Relaxed structures from a DFT study of an O vacancy near the interface of amorphous ZrO2 on amorphous Al2O3

They can include metastable forms and reference structures, such as a clean host or a free molecule. Learned potentials proposed many of the starting structures, and made any amorphous part.

A periodic cell (Al52O157Zr40, charge -1, net moment 1 μB), relaxed in HSE06:
249
Lattice="11 0 0 0 11 0 0 0 23.5601" pbc="T T T"
Al 3.266 7.129 0.119
O 0.715 4.505 0.172
Zr 0.018 6.552 0.178
Zr 4.635 2.206 0.417
O 7.131 7.288 0.439
Zr 1.093 9.466 0.4
O 9.609 3.082 0.533
O 2.287 0.142 0.575
O 3.72 5.403 0.571
Zr 8.126 1.777 0.792
O 10.084 8.273 1.054
Zr 8.038 8.928 1.059
Zr 4.469 9.965 1.081
O 1.647 7.556 1.268
O 8.594 10.93 1.351
O 4.363 7.729 1.473
O 7.395 5.016 1.59
O 0.877 1.971 1.662
O 6.301 9.807 1.761
Zr 5.306 5.735 1.937
O 4.315 1.027 1.983
O 4.975 3.627 1.999
O 10.243 5.847 2.108
Zr 0.019 3.821 2.201
O 0.711 9.846 2.363
O 6.915 1.583 2.482
O 3.278 9.824 2.715
Zr 2.065 0.589 2.754
Zr 10.625 8.07 3.064
O 8.487 8.951 3.109
O 1.544 4.256 3.292
Zr 2.995 7.886 3.314
Zr 8.268 5.35 3.395
O 3.905 6.06 3.42
O 6.637 6.706 3.373
O 9.476 3.614 3.549
Zr 7.412 10.801 3.459
Zr 5.2 2.33 3.574
O 1.238 7.146 3.925
O 9.096 0.743 4.089
O 3.318 1.547 4.116
O 6.947 3.92 4.177
O 0.963 0.799 4.418
O 9.383 6.947 4.366
O 6.067 9.547 4.465
O 4.468 3.835 4.726
Zr 2.741 4.892 4.742
Zr 7.48 7.966 4.861
O 6.564 1.363 4.977
Zr 8.367 2.487 4.977
O 10.846 8.963 4.951
O 3.526 8.332 5.19
Zr 10.397 10.859 5.481
O 8.465 9.745 5.623
O 7.524 5.999 5.682
O 1.977 3.331 5.937
Zr 2.376 1.308 5.96
Zr 5.899 4.7 5.99
Zr 10.956 7.182 6.073
O 9.964 1.918 6.215
O 1.651 5.936 6.157
Zr 4.841 9.432 6.191
O 4.208 0.388 6.326
O 10.261 5.192 6.315
O 4.17 5.813 6.494
O 7.752 3.529 6.622
O 1.309 10.736 6.591
O 6.576 8.342 6.663
O 4.981 3.21 7.193
Zr 0.737 4.166 7.311
O 1.16 8.126 7.414
Zr 8.527 5.29 7.519
Zr 5.75 1.375 7.603
O 9.426 7.337 7.62
Zr 7.877 9.771 7.572
O 9.984 10.519 7.564
O 7.801 0.852 7.687
Zr 2.893 6.923 7.661
O 6.463 5.281 7.969
O 3.792 8.741 7.987
O 5.873 10.316 7.982
Zr 9.688 1.654 8.257
O 9.963 3.789 8.416
Zr 0.853 10 8.421
O 1.486 5.56 8.567
O 4.079 0.975 8.951
Zr 5.102 4.234 9.006
O 6.194 2.454 9.298
O 4.108 6.058 9.442
O 3.173 3.636 9.534
O 8.631 5.64 9.544
O 8.405 9.297 9.484
O 0.052 0.715 9.568
Zr 4.346 10.029 9.605
Zr 2.158 1.724 9.755
Zr 9.515 7.492 9.895
O 2.25 10.377 9.927
O 0.118 8.734 9.975
O 9.036 2.189 10.118
O 5.791 8.51 10.206
O 2.333 7.396 10.333
Zr 2.206 5.314 10.447
Zr 9.605 4.104 10.622
O 0.85 3.773 10.672
O 5.816 10.962 10.78
Zr 5.534 1.912 11.134
O 5.512 4.081 11.084
O 10.614 6.097 11.114
Zr 4.48 7.276 11.12
Zr 7.309 9.631 11.188
Zr 10.189 0.89 11.489
O 3.635 1.687 11.464
Zr 1.568 8.967 11.533
O 3.702 9.091 11.524
O 8.471 7.875 11.582
O 1.235 1.453 11.803
O 8.226 0.358 11.93
O 8.211 4.473 12.112
O 3.247 5.897 12.213
O 6.179 6.574 12.214
O 10.163 2.791 12.271
Al 6.495 4.837 12.274
O 10.942 10.103 12.286
Al 0.874 3.21 12.382
Al 2.7 1.244 12.923
O 6.441 2.118 12.933
Al 10.786 6.299 12.874
O 1.142 7.468 13.033
Al 7.573 7.357 13.099
O 6.998 9.107 13.159
O 0.667 4.804 13.255
O 2.1 10.484 13.405
Al 8.091 1.351 13.502
O 2.193 2.913 13.571
O 9.101 6.318 13.681
O 4.221 0.661 13.822
O 9.817 0.769 13.834
Al 2.722 6.601 13.805
O 6.614 4.639 14.037
Al 0.31 10.674 14.043
Al 8.398 4.567 14.115
O 3.536 8.191 14.167
Al 5.606 1.532 14.406
O 8.63 2.835 14.443
Al 3.563 10.021 14.422
O 7.016 0.464 14.7
O 4.38 5.88 14.672
Al 6.852 9.687 14.827
Al 1.504 4.083 14.858
O 6.773 7.342 14.905
O 0.832 1.188 15.094
Al 10.205 2.124 15.081
Al 4.9 7.545 15.19
Al 5.401 4.632 15.3
O 1.947 5.822 15.266
O 5.178 9.507 15.425
O 10.794 9.643 15.39
O 5.213 2.838 15.547
O 10.81 3.823 15.51
O 8.215 9.182 15.835
O 8.412 5.214 15.967
O 3.041 10.78 15.954
Al 8.19 7.31 16.081
Al 2.167 1.321 16.23
O 2.364 3.176 16.185
O 9.966 7.084 16.384
O 9.592 1.217 16.48
Al 9.312 10.419 16.536
Al 10.215 5.181 16.615
Al 0.043 8.459 16.679
O 4.333 7.381 16.86
Al 2.217 6.233 17
O 5.833 4.881 17.062
Al 4.343 10.303 17.161
Al 5.475 2.43 17.314
O 1.609 7.911 17.343
O 5.254 0.76 17.392
O 7.223 2.848 17.53
Al 7.621 4.655 17.502
O 0.678 5.499 17.555
Al 8.479 1.65 17.74
O 7.352 7.152 17.676
O 10.347 9.707 17.809
O 8.01 10.968 17.817
O 2.438 1.526 17.942
Al 2.502 3.368 17.974
Al 5.616 7.634 18.005
O 9.547 4.36 18.108
O 3.159 5.171 18.071
O 5.552 9.363 18.192
O 2.976 10.057 18.396
O 4.371 3.163 18.579
Al 4.868 4.982 18.627
Al 2.124 8.646 18.881
Al 6.91 10.206 18.916
O 1.129 3.538 19.147
Al 0.108 5.046 19.236
O 7.585 5.105 19.244
O 9.105 2.045 19.309
Al 2.656 0.489 19.449
O 5.288 6.582 19.355
Al 10.673 10.368 19.423
Al 8.002 6.931 19.454
O 9.735 6.806 19.665
O 7.672 8.815 19.705
O 0.834 0.619 19.76
Al 8.779 3.821 19.767
O 0.654 8.965 19.83
O 1.112 6.217 20.186
O 3.017 7.913 20.185
O 6.67 0.402 20.271
Al 0.968 2.299 20.397
O 5.3 4.428 20.443
O 2.721 1.991 20.463
Al 3.942 3.207 20.586
Al 10.998 7.531 20.609
O 9.424 10.779 20.564
Al 8.228 1.267 20.696
O 10.213 4.21 20.75
O 3.711 10.616 20.77
O 7.77 3.019 21.01
Al 2.677 6.302 21.029
Al 5.692 6.07 21.171
O 7.248 6.934 21.161
Al 5.243 0.256 21.443
O 2.955 4.516 21.359
Al 7.234 8.666 21.416
Al 3.94 8.86 21.404
O 5.029 2.208 21.596
O 5.644 9.344 21.666
Al 6.342 3.45 21.837
O 4.3 6.938 21.942
O 0.437 2.415 22.11
O 0.041 8.038 22.308
Al 9.496 10.635 22.322
O 8.45 1.031 22.462
Al 10.322 3.846 22.578
O 6.363 5.059 22.577
O 8.377 9.303 22.586
O 1.934 6.34 22.679
O 9.394 5.486 22.962
Al 2.474 4.537 23.127
O 3.118 8.915 23.077
O 0.041 10.942 23.059
O 5.065 0.312 23.224
O 2.767 2.767 23.439
Al 1.256 1.537 23.499
O 6.556 2.687 23.485
Al 7.714 5.713 23.513

A periodic cell (Al52O157Zr40, charge -2), relaxed in HSE06:
249
Lattice="11 0 0 0 11 0 0 0 23.5601" pbc="T T T"
Al 3.25 7.13 0.143
O 0.715 4.504 0.17
Zr 0.013 6.553 0.174
Zr 4.635 2.197 0.425
O 7.146 7.303 0.397
Zr 1.087 9.472 0.424
O 9.609 3.079 0.54
O 2.287 0.138 0.585
O 3.711 5.401 0.578
Zr 8.124 1.775 0.796
O 10.081 8.277 1.049
Zr 8.033 8.936 1.056
Zr 4.458 9.96 1.101
O 1.634 7.556 1.262
O 8.611 10.926 1.307
O 4.355 7.719 1.497
O 7.379 5.026 1.584
O 0.888 1.982 1.662
O 6.297 9.81 1.765
O 4.297 1.019 1.989
O 4.96 3.611 2.005
Zr 5.284 5.713 1.963
O 10.254 5.85 2.1
Zr 0.027 3.823 2.21
O 0.694 9.859 2.368
O 6.894 1.559 2.461
O 3.263 9.811 2.734
Zr 2.065 0.599 2.787
Zr 10.62 8.063 3.062
O 8.481 8.955 3.101
O 1.546 4.252 3.31
Zr 8.259 5.354 3.395
O 3.901 6.038 3.447
O 6.626 6.714 3.365
Zr 3.02 7.881 3.373
O 9.477 3.628 3.545
Zr 7.412 10.797 3.486
Zr 5.193 2.297 3.587
O 1.244 7.177 3.935
O 9.099 0.769 4.042
O 3.353 1.489 4.166
O 6.947 3.92 4.162
O 9.369 6.937 4.341
O 0.943 0.855 4.402
O 6.053 9.535 4.47
O 4.478 3.808 4.733
Zr 2.749 4.846 4.781
Zr 7.479 7.969 4.856
O 10.796 8.954 4.936
O 6.579 1.35 4.958
Zr 8.377 2.494 4.97
O 3.556 8.308 5.242
Zr 10.397 10.874 5.45
O 8.438 9.801 5.586
O 7.52 6.005 5.664
Zr 2.371 1.269 6.045
O 1.974 3.304 5.974
Zr 5.913 4.687 5.986
Zr 10.978 7.201 6.084
O 9.955 1.927 6.192
O 1.668 5.931 6.153
Zr 4.871 9.435 6.242
O 10.273 5.216 6.327
O 4.239 0.375 6.399
O 4.176 5.78 6.503
O 1.293 10.656 6.463
O 7.757 3.55 6.604
O 6.613 8.35 6.673
O 5.007 3.191 7.189
Zr 0.733 4.17 7.34
O 1.199 8.129 7.386
Zr 8.533 5.312 7.519
O 10.015 10.548 7.535
Zr 5.788 1.371 7.645
O 9.428 7.375 7.604
Zr 7.924 9.788 7.569
O 7.822 0.861 7.68
Zr 2.896 6.934 7.654
O 6.468 5.291 7.959
O 3.804 8.753 8.015
O 5.92 10.301 8.025
Zr 9.741 1.672 8.254
O 9.932 3.818 8.406
Zr 0.937 10.093 8.379
O 1.464 5.596 8.572
Zr 5.097 4.245 8.984
O 4.218 1.004 9.075
O 6.26 2.506 9.301
O 4.113 6.059 9.434
O 3.151 3.635 9.451
O 8.647 5.673 9.536
O 8.434 9.321 9.491
O 0.073 0.694 9.566
Zr 2.148 1.686 9.697
Zr 4.375 10.019 9.653
Zr 9.553 7.526 9.887
O 0.154 8.744 9.958
O 2.3 10.392 10.012
O 9.074 2.189 10.11
O 5.81 8.5 10.217
O 2.349 7.39 10.335
Zr 2.217 5.311 10.43
Zr 9.607 4.12 10.614
O 0.843 3.804 10.679
O 5.809 10.936 10.881
Zr 5.487 1.906 11.074
O 5.468 4.096 11.074
O 10.611 6.11 11.12
Zr 4.49 7.258 11.127
Zr 7.333 9.629 11.195
Zr 10.201 0.896 11.477
O 3.601 1.736 11.471
Zr 1.569 8.981 11.501
O 8.486 7.877 11.581
O 3.729 9.055 11.559
O 1.215 1.46 11.806
O 8.24 0.358 11.921
O 8.198 4.473 12.1
O 3.239 5.892 12.218
O 6.185 6.562 12.22
O 10.153 2.804 12.272
Al 6.479 4.817 12.263
O 10.934 10.097 12.285
Al 0.865 3.217 12.377
Al 2.684 1.251 12.914
O 6.427 2.121 12.888
Al 10.788 6.306 12.874
O 1.141 7.469 13.048
Al 7.58 7.348 13.09
O 7.016 9.097 13.168
O 0.653 4.806 13.268
O 2.09 10.492 13.407
Al 8.083 1.36 13.473
O 2.173 2.913 13.579
O 9.097 6.313 13.682
O 4.207 0.665 13.815
O 9.809 0.77 13.833
Al 2.699 6.612 13.8
O 6.606 4.627 14.031
Al 0.3 10.671 14.032
Al 8.39 4.564 14.098
O 3.524 8.192 14.189
Al 5.599 1.544 14.361
O 8.619 2.835 14.435
Al 3.554 10.025 14.415
O 7.004 0.474 14.677
O 4.373 5.877 14.676
Al 6.847 9.698 14.82
Al 1.491 4.083 14.856
O 6.764 7.33 14.909
O 0.819 1.182 15.102
Al 10.194 2.12 15.072
Al 4.894 7.54 15.19
Al 5.394 4.628 15.292
O 1.94 5.82 15.27
O 5.177 9.512 15.427
O 10.784 9.643 15.389
O 5.208 2.829 15.536
O 10.801 3.816 15.517
O 8.204 9.185 15.835
O 8.406 5.21 15.966
O 3.042 10.784 15.954
Al 8.18 7.309 16.076
Al 2.16 1.321 16.225
O 2.357 3.177 16.186
O 9.956 7.085 16.384
O 9.579 1.216 16.475
Al 9.308 10.418 16.53
Al 10.206 5.177 16.612
Al 0.036 8.459 16.676
O 4.326 7.381 16.862
Al 2.209 6.23 16.998
O 5.825 4.877 17.056
Al 4.343 10.299 17.156
Al 5.468 2.422 17.303
O 1.601 7.909 17.344
O 5.25 0.754 17.419
O 7.214 2.843 17.526
Al 7.613 4.649 17.495
O 0.669 5.499 17.556
Al 8.47 1.646 17.737
O 7.346 7.153 17.675
O 10.341 9.709 17.808
O 8.004 10.965 17.818
O 2.43 1.522 17.939
Al 2.497 3.364 17.972
Al 5.611 7.63 18.003
O 9.543 4.354 18.107
O 3.15 5.17 18.071
O 5.548 9.357 18.195
O 2.973 10.052 18.395
O 4.364 3.16 18.57
Al 4.86 4.977 18.621
Al 2.12 8.643 18.881
Al 6.904 10.203 18.917
O 1.124 3.535 19.147
Al 0.102 5.043 19.236
O 7.58 5.103 19.235
O 9.101 2.042 19.303
O 5.279 6.577 19.35
Al 2.655 0.485 19.446
Al 8 6.929 19.446
Al 10.667 10.366 19.425
O 9.734 6.795 19.656
O 7.676 8.815 19.704
O 0.832 0.614 19.761
Al 8.773 3.818 19.762
O 0.647 8.96 19.825
O 1.11 6.211 20.186
O 3.01 7.913 20.189
O 6.667 0.397 20.274
Al 0.965 2.296 20.399
O 5.292 4.423 20.436
O 2.718 1.988 20.458
Al 3.938 3.203 20.587
Al 10.993 7.524 20.605
O 9.424 10.783 20.568
Al 8.225 1.266 20.691
O 10.206 4.202 20.75
O 3.705 10.612 20.773
O 7.755 3.016 20.993
Al 2.675 6.301 21.034
O 7.243 6.93 21.145
Al 5.688 6.066 21.164
Al 5.239 0.248 21.448
O 2.951 4.513 21.36
Al 7.235 8.66 21.417
Al 3.938 8.852 21.413
O 5.024 2.202 21.595
O 5.643 9.339 21.656
Al 6.337 3.444 21.837
O 4.299 6.933 21.938
O 0.441 2.414 22.112
O 0.025 8.027 22.298
Al 9.492 10.646 22.332
O 8.454 1.049 22.455
Al 10.32 3.842 22.584
O 6.362 5.056 22.565
O 8.374 9.313 22.577
O 1.934 6.34 22.68
O 9.387 5.476 22.96
Al 2.472 4.534 23.128
O 3.126 8.91 23.088
O 0.047 10.944 23.055
O 5.06 0.301 23.229
O 2.773 2.764 23.436
Al 1.26 1.533 23.505
O 6.553 2.685 23.482
Al 7.706 5.714 23.509

A periodic cell (Al104O315Zr80, charge +2), relaxed in HSE06:
499
Lattice="11 11 0 -11 11 0 0 0 23.5601" pbc="T T T"
O 0.719 15.513 0.132
O 0.728 4.486 0.193
Zr 0.03 6.521 0.218
Zr 0.022 17.548 0.188
Zr 1.085 9.451 0.378
Zr -6.363 13.197 0.419
Zr 1.09 20.458 0.396
O 3.841 5.336 0.532
O -3.96 7.206 0.513
O 7.038 7.216 0.494
O 2.294 11.113 0.538
Zr 4.612 13.212 0.45
O -1.383 14.078 0.504
O 3.832 16.371 0.517
O -1.384 3.043 0.565
O -8.719 11.128 0.592
Zr -2.873 12.771 0.753
Zr 8.086 12.781 0.819
O -1.043 8.175 1.038
Zr -3.009 8.874 1.039
Zr 7.988 8.858 1.035
Zr -6.541 9.973 1.048
Zr 4.407 9.976 1.06
O -1.028 19.216 1.054
O -6.661 7.725 1.441
O -2.454 10.909 1.352
O 8.471 10.909 1.392
O 1.391 7.588 1.506
O 4.321 7.667 1.495
O 1.411 18.61 1.453
O -3.577 4.944 1.604
O 0.864 12.92 1.65
O -3.579 15.962 1.573
O 0.86 1.906 1.733
O 6.227 9.74 1.752
O -4.728 9.774 1.753
Zr -5.631 5.734 1.927
Zr 5.357 5.681 1.967
O -6.645 11.994 1.987
O 4.269 12.006 2.002
O -5.993 14.604 2.025
O 4.973 14.622 2.043
O -0.785 5.748 2.131
Zr 0.018 14.774 2.135
O -0.803 16.784 2.107
Zr -0.027 3.777 2.219
O 0.604 9.914 2.298
O 0.617 20.905 2.372
O -4.059 12.603 2.454
O 6.868 12.587 2.577
O -7.777 9.805 2.655
O 3.191 9.765 2.683
Zr -8.959 11.522 2.783
Zr 2.04 11.562 2.757
Zr -0.344 8.094 2.993
Zr -0.328 19.042 3.019
O -2.481 8.946 3.094
O 8.432 8.926 3.105
O 1.611 15.306 3.073
O 1.518 4.161 3.34
Zr 2.984 7.806 3.275
Zr 7.337 10.731 3.342
Zr -2.657 16.31 3.336
Zr 2.971 18.864 3.254
Zr -2.698 5.331 3.399
O 3.894 5.995 3.438
O -4.312 6.687 3.357
Zr -3.567 10.81 3.382
O 3.935 17.092 3.389
O -4.343 17.628 3.41
O -1.477 14.561 3.539
O -1.537 3.563 3.607
Zr -5.76 13.309 3.567
Zr 5.139 13.368 3.633
O 1.251 6.981 4.031
O 1.247 18.04 3.987
O 8.967 11.701 4.124
O -7.726 12.615 4.05
O 3.275 12.571 4.121
O -1.888 11.667 4.153
O -3.991 14.901 4.186
O 6.939 14.944 4.255
O -1.526 6.929 4.376
O -4.855 9.567 4.444
O -1.619 17.931 4.355
O 6.06 9.581 4.479
O 0.987 11.708 4.475
Zr 2.641 15.952 4.612
Zr 2.734 4.792 4.724
O -9.845 11.434 4.731
O -6.504 14.826 4.734
O 4.395 14.907 4.733
Zr -3.458 7.976 4.827
Zr 7.462 7.914 4.866
O -0.001 8.981 4.871
O -4.389 12.357 4.935
O -0.12 19.94 4.919
Zr -2.579 13.453 4.97
O 3.529 8.294 5.135
O -7.491 8.417 5.085
Zr 8.302 13.5 5.063
O 6.433 12.533 5.239
Zr 10.237 10.814 5.394
Zr -0.595 10.785 5.533
O -3.44 6.005 5.668
O -2.438 9.592 5.709
O 8.482 9.605 5.676
O 1.803 14.381 5.661
O -3.483 17.003 5.807
Zr 0.249 7.124 5.868
Zr -8.462 12.347 5.944
O 1.951 3.276 6.036
Zr 2.315 12.381 5.968
Zr -5.03 15.618 6.01
Zr 5.816 15.801 5.993
Zr -0.047 18.145 6.016
Zr -6.121 9.377 6.132
O -1.021 1.784 6.197
Zr 4.777 9.442 6.157
O 1.648 16.913 6.194
O 1.862 5.856 6.289
O -6.69 11.364 6.258
O 4.138 11.4 6.303
O -0.968 12.863 6.269
O -0.738 16.166 6.27
O 4.193 16.941 6.469
O -4.473 8.252 6.588
O -3.186 14.469 6.622
O -3.004 3.573 6.734
O -0.587 5.466 6.732
O 6.502 8.325 6.657
O 4.307 5.661 6.82
O 1.307 10.836 6.791
O -5.968 14.084 7.115
O 4.962 14.281 7.184
Zr 0.773 15.128 7.243
O 1.184 19.19 7.346
O 1.116 8.07 7.425
Zr -2.509 5.463 7.483
O 10.1 10.466 7.477
Zr 5.738 12.389 7.454
Zr -2.411 16.239 7.522
Zr 1.064 4.25 7.632
Zr -3.095 9.516 7.645
Zr 7.797 9.693 7.577
O -1.032 10.411 7.605
O -9.306 11.58 7.63
O 7.798 11.782 7.634
Zr -5.186 12.283 7.604
O -1.518 18.292 7.642
O -3.186 11.757 7.697
Zr 2.9 17.895 7.699
Zr 3.012 6.884 7.87
O -2.105 7.594 7.911
O -7.212 8.712 7.943
O 5.829 10.346 7.929
O 1.596 13.315 7.919
O -4.556 5.315 7.966
O 3.786 8.761 7.978
O -5.095 10.209 7.981
O -4.458 16.076 8.08
Zr -1.379 1.56 8.211
Zr -1.42 12.56 8.253
O -0.962 14.714 8.401
O -0.525 3.423 8.481
Zr 0.762 9.835 8.454
Zr 0.82 20.855 8.465
O 1.55 16.477 8.558
O 2.628 3.206 8.712
O 1.575 5.729 8.862
O -6.873 11.857 8.946
O 3.997 11.992 8.904
Zr -5.987 15.236 8.881
Zr 5.145 15.22 9.03
O 6.175 13.406 9.221
O -4.854 13.439 9.271
O 4.126 17.045 9.449
O -2.168 5.517 9.489
O 4.196 6.056 9.479
O 8.43 9.288 9.455
O 0.032 11.72 9.533
O -2.317 16.609 9.535
O 0.031 0.707 9.561
Zr -6.602 9.911 9.569
Zr 4.34 10.053 9.583
O -2.537 9.498 9.66
Zr -8.731 12.498 9.667
Zr 2.271 12.796 9.787
O 3.255 14.644 9.752
O -8.729 10.304 9.923
O 2.208 10.424 9.861
Zr -1.48 18.449 9.896
Zr -1.6 7.561 9.96
O 0.11 19.752 10.014
O -2.037 2.191 10.082
O 0.092 8.671 10.058
O -2.017 13.175 10.108
O -5.157 8.468 10.198
O 5.803 8.519 10.164
O 2.446 7.622 10.286
O 2.313 18.398 10.272
Zr 2.168 16.338 10.486
Zr -1.338 3.999 10.624
O 0.86 14.739 10.644
Zr -1.389 15.062 10.604
O 0.898 3.967 10.721
O 5.879 10.976 10.668
O -5.23 10.944 10.811
Zr 1.61 5.899 10.958
O -5.573 15.069 11.018
Zr -6.468 7.217 11.129
Zr 4.524 7.278 11.095
Zr -5.417 12.915 11.112
Zr 5.63 12.9 11.11
O 5.66 15.058 11.057
O -0.332 17.089 11.096
O -0.444 6.191 11.216
Zr 7.32 9.622 11.171
Zr -3.717 9.687 11.269
O -7.375 12.778 11.337
Zr -0.781 0.845 11.482
O -7.265 9.024 11.521
O 3.776 9.2 11.537
Zr -0.815 11.887 11.462
O 3.719 12.619 11.46
O -2.616 7.868 11.639
Zr 1.655 9.162 11.588
O -2.537 18.849 11.552
Zr 1.612 19.931 11.581
O 1.3 1.48 11.697
O 1.302 12.46 11.756
O 8.25 11.342 11.915
O -2.779 11.404 11.967
O -2.808 15.444 12.059
O -0.762 2.746 12.239
O -2.689 4.489 12.159
O 3.22 5.987 12.237
O -4.819 6.54 12.243
O 6.178 6.549 12.182
O -0.814 13.766 12.244
Al -4.532 15.792 12.217
O 3.254 16.921 12.216
Al 0.937 3.23 12.325
Al -4.417 4.815 12.291
O -0.03 10.151 12.309
O -0.008 21.112 12.289
Al 0.892 14.199 12.371
O 1.151 7.436 12.834
Al -8.268 12.277 12.858
Al 2.753 12.266 12.929
O 6.484 13.112 12.927
O -4.54 13.182 12.917
Al -0.204 17.282 12.867
Al -0.323 6.366 12.997
O 1.151 18.458 13.03
O 7.008 9.097 13.131
Al -3.433 18.335 13.081
O 0.684 4.883 13.193
Al -3.496 7.378 13.174
O -4.043 9.129 13.224
O 0.689 15.792 13.23
O -8.866 10.514 13.375
O 2.126 10.498 13.404
O 2.206 2.941 13.541
Al 8.12 12.333 13.502
Al -2.888 12.398 13.518
O 2.219 13.915 13.556
O -1.895 17.299 13.641
O -6.744 11.697 13.728
O -1.944 6.376 13.772
O 4.243 11.682 13.848
O 9.841 11.759 13.825
Al 2.756 17.603 13.831
Al 2.819 6.602 13.873
O -1.173 11.794 13.852
O -4.401 15.651 14.003
O -4.367 4.625 14.052
Al -10.658 10.688 14.058
Al 0.311 10.717 14.079
Al -2.62 15.588 14.109
Al -2.591 4.556 14.176
O -7.463 8.213 14.18
O 3.525 8.217 14.189
O -2.344 2.82 14.431
Al 3.603 10.043 14.441
Al -7.407 10.056 14.406
Al 5.642 12.546 14.412
Al -5.39 12.583 14.377
O -2.345 13.872 14.439
O 4.393 5.907 14.675
O -3.987 11.522 14.705
O 7.041 11.459 14.691
O 4.387 16.889 14.667
Al 1.508 4.104 14.846
Al 6.88 9.683 14.808
O -4.247 7.321 14.939
O 6.79 7.348 14.885
Al -4.154 9.755 14.87
Al 1.526 15.084 14.86
O 0.85 1.218 15.072
Al -0.777 2.127 15.075
O 0.853 12.204 15.098
Al -0.78 13.149 15.097
Al -6.103 7.56 15.207
Al 4.929 7.586 15.202
O 1.931 5.856 15.259
Al -5.583 15.648 15.3
Al 5.407 15.64 15.309
O 1.951 16.825 15.269
O -5.826 9.539 15.437
O 5.206 9.512 15.401
O -0.188 9.637 15.386
O -0.172 20.66 15.398
O -0.193 3.866 15.462
O -5.793 13.852 15.548
O -0.165 14.838 15.511
O 5.236 13.84 15.556
O -2.785 9.195 15.837
O 8.238 9.187 15.823
O -7.914 10.855 15.921
O -2.579 5.196 15.99
O 3.058 10.785 15.969
O -2.59 16.232 15.951
Al -2.805 7.319 16.085
Al -2.794 18.318 16.075
O 2.358 3.214 16.174
Al 2.186 12.331 16.24
Al -8.825 12.36 16.218
O 2.387 14.181 16.184
O -1.027 7.089 16.386
O -1.02 18.09 16.361
Al -1.688 10.433 16.549
Al 9.319 10.432 16.543
O -1.395 12.23 16.48
O 9.617 12.234 16.484
Al -0.786 5.185 16.638
Al -0.777 16.194 16.612
Al 0.046 8.469 16.695
Al 0.05 19.467 16.683
O -6.672 7.374 16.866
O 4.352 7.399 16.857
Al 2.205 6.248 17.013
Al 2.219 17.244 17.009
O -5.161 15.906 17.053
O 5.832 15.887 17.071
Al -6.659 10.327 17.163
Al 4.336 10.319 17.198
Al -5.52 13.434 17.321
Al 5.486 13.435 17.329
O 1.613 18.922 17.348
O 1.611 7.922 17.361
O -5.721 11.761 17.448
O 5.269 11.762 17.431
Al -3.385 4.669 17.53
O -3.775 13.869 17.533
Al -3.373 15.683 17.505
O 0.676 5.51 17.573
O 7.232 13.859 17.55
O 0.674 16.522 17.571
O -3.637 7.137 17.678
Al -2.516 12.671 17.734
Al 8.499 12.669 17.747
O -3.63 18.155 17.668
O -0.651 9.715 17.811
O -2.992 10.988 17.8
O 8.018 10.989 17.805
O -0.656 20.708 17.816
O -8.576 12.552 17.928
Al 2.495 3.391 17.973
Al -5.379 7.628 18.003
Al 5.636 7.642 18.002
O 2.436 12.532 17.95
Al 2.502 14.376 17.979
O -1.446 4.363 18.13
O 3.154 5.196 18.073
O -1.468 15.376 18.096
O 3.15 16.18 18.084
O -5.464 9.356 18.179
O 5.548 9.368 18.194
O -8.041 10.08 18.377
O 2.973 10.062 18.424
Al 4.862 4.992 18.612
O -6.643 14.178 18.557
O 4.363 14.167 18.579
Al 4.855 15.982 18.627
Al 2.12 8.651 18.904
Al -4.116 10.232 18.88
Al 6.899 10.242 18.894
Al 2.122 19.665 18.879
O 1.121 14.552 19.144
O 1.133 3.559 19.159
Al 0.104 16.064 19.247
O -1.89 2.04 19.327
O -3.405 5.111 19.276
Al 0.102 5.055 19.261
O 5.3 6.59 19.345
O -1.877 13.042 19.302
O -3.413 16.124 19.259
O -5.702 6.576 19.352
Al -0.329 10.37 19.427
Al -8.365 11.516 19.431
Al -2.977 17.953 19.446
Al -0.336 21.377 19.43
Al -2.982 6.945 19.453
Al 2.645 11.504 19.461
O -1.251 6.809 19.683
O -3.34 8.834 19.666
O 7.672 8.843 19.675
O -1.247 17.825 19.667
Al -2.22 3.814 19.788
O 0.648 8.966 19.85
O -10.183 11.638 19.755
O 0.826 11.622 19.765
Al -2.228 14.818 19.757
O 0.659 19.982 19.845
O 3.004 7.909 20.218
O 1.096 17.213 20.249
O 3.011 18.916 20.185
O 1.099 6.205 20.259
O -4.336 11.406 20.258
O 6.67 11.407 20.283
Al 0.949 2.314 20.409
Al 0.952 13.307 20.387
O -5.719 15.427 20.42
O 5.297 15.419 20.443
O -8.295 13.005 20.46
O 2.708 13.005 20.471
Al -0.002 7.538 20.644
O -1.587 10.76 20.564
O 9.424 10.777 20.593
Al -7.077 14.22 20.583
Al 3.932 14.215 20.596
Al 0.002 18.553 20.629
Al -2.768 12.256 20.676
Al 8.232 12.263 20.716
O -0.796 15.21 20.741
O -0.778 4.186 20.772
O -7.305 10.638 20.751
O 3.697 10.635 20.792
O -3.235 13.999 20.99
O 7.778 14.007 21.037
Al 2.673 17.307 21.039
Al -5.257 6.055 21.133
Al 5.747 6.056 21.115
Al 2.669 6.296 21.064
O -3.735 6.966 21.158
O -3.731 17.97 21.154
O 2.944 4.518 21.397
Al -3.784 8.7 21.367
Al 7.224 8.702 21.375
Al -7.073 8.904 21.366
Al 3.938 8.895 21.387
Al -5.767 11.28 21.419
O 2.95 15.532 21.376
Al 5.24 11.278 21.456
O -5.99 13.215 21.591
O 5.016 13.212 21.615
O -5.372 9.364 21.651
O 5.636 9.36 21.669
Al -4.661 14.435 21.813
Al 6.338 14.439 21.842
O -6.647 6.938 21.904
O 4.36 6.92 21.915
O 0.433 2.392 22.138
O 0.428 13.402 22.103
Al -1.524 10.61 22.319
Al 9.478 10.624 22.346
O 0.075 19.058 22.34
O 0.091 8.031 22.354
O -2.565 12.009 22.448
O -4.593 5.052 22.549
O 8.431 12.021 22.5
Al -0.672 14.85 22.549
O -4.589 16.046 22.517
Al -0.675 3.824 22.594
O -2.652 9.278 22.585
O 8.351 9.288 22.594
O 2.011 6.368 22.79
O 2.003 17.389 22.758
O -1.594 5.465 22.987
O -1.599 16.5 22.957
O -7.875 8.893 23.067
O 3.152 8.862 23.098
O 0.025 10.914 23.056
Al 2.497 15.542 23.143
O 0.008 21.928 23.117
Al 2.494 4.516 23.164
O -5.95 11.319 23.203
O 5.063 11.325 23.243
Al 1.244 1.528 23.537
Al -3.274 5.678 23.531
Al 1.256 12.516 23.476
O -8.248 13.747 23.492
O -4.45 13.686 23.472
O 6.538 13.691 23.514
O 2.754 13.766 23.458
Al -3.283 16.691 23.496
Al 3.494 18.091 23.535
Al 3.519 7.057 23.552
